Relaxed structures: In0.9375Ga0.0625As/In0.8125Al0.1875As on InP(001)

Each layer is strained to the substrate's lattice, and an alloy is one quasirandom cell.

A superlattice of the two layers (Al5As48GaIn42), relaxed in r2SCAN:
96
Lattice="8.3226 0 0 0 8.3226 0 0 0 37.1392" pbc="T T T"
In 8.306 8.298 0.738
In 4.176 4.186 0.793
In 8.306 4.183 0.781
In 4.175 8.298 0.784
As 2.076 4.17 2.348
As 2.067 8.312 2.33
As 6.245 4.162 2.373
As 6.254 8.321 2.353
In 2.077 2.075 3.929
In 6.245 2.075 3.932
In 2.076 6.247 3.924
In 6.246 6.247 3.929
As 4.172 2.078 5.516
As 8.312 2.079 5.521
As -0.001 6.243 5.496
As 4.162 6.244 5.489
In 4.185 4.178 7.081
In 8.299 4.178 7.083
In 4.184 8.306 7.082
In 8.299 8.306 7.085
As 2.081 0.001 8.613
As 2.08 4.16 8.616
As 6.243 4.258 8.71
As 6.242 8.226 8.708
In 2.077 2.079 10.178
In 6.245 2.078 10.179
In 2.078 6.244 10.177
Ga 6.244 6.244 10.178
As 4.258 6.244 11.641
As 0.001 2.07 11.749
As 4.16 2.079 11.735
As 8.226 6.253 11.654
In 4.179 4.185 13.26
In 8.307 4.185 13.264
In 4.178 8.3 13.267
In 8.305 8.299 13.306
As 2.083 4.172 14.821
As 6.242 4.162 14.847
As 2.101 8.312 14.855
As 6.22 8.322 14.882
In 2.105 2.097 16.427
In 6.221 2.096 16.432
In 2.104 6.227 16.424
In 6.22 6.226 16.428
As 8.315 2.066 17.979
As 4.163 6.139 18.037
As 0 6.255 17.955
As 4.174 2.183 18.062
Al 4.18 4.178 19.509
In 8.3 4.175 19.514
In 4.181 8.308 19.508
In 8.296 8.306 19.56
As 2.182 4.163 20.927
As 6.137 4.262 21.02
As 2.1 0.002 21.062
As 6.213 8.221 21.154
In 2.125 2.125 22.558
In 6.203 2.119 22.553
In 2.119 6.201 22.562
Al 6.203 6.202 22.558
As 8.222 6.224 23.968
As 0.002 2.088 24.061
As 4.263 6.136 24.089
As 4.164 2.183 24.183
Al 4.178 4.18 25.594
In 8.309 4.18 25.598
In 4.175 8.299 25.592
In 8.307 8.295 25.591
As 2.186 4.176 27.036
As 6.137 4.163 27.06
As 6.231 -0.001 27.181
As 2.09 8.315 27.157
In 2.125 2.124 28.688
In 6.204 2.123 28.69
In 2.124 6.204 28.685
In 6.201 6.202 28.688
As 8.315 2.102 30.213
As 0 6.219 30.188
As 4.176 2.187 30.345
As 4.164 6.138 30.322
In 8.296 8.307 31.749
Al 4.181 4.178 31.796
In 8.3 4.176 31.794
In 4.182 8.31 31.787
As 2.18 4.165 33.212
As 2.066 0.003 33.294
As 6.14 4.263 33.306
As 6.249 8.223 33.388
In 2.098 2.107 34.818
In 6.225 2.102 34.816
In 2.096 6.222 34.823
Al 6.225 6.223 34.818
As 4.263 6.239 36.303
As 8.221 6.216 36.268
As 0.001 2.101 36.361
As 4.16 2.083 36.4
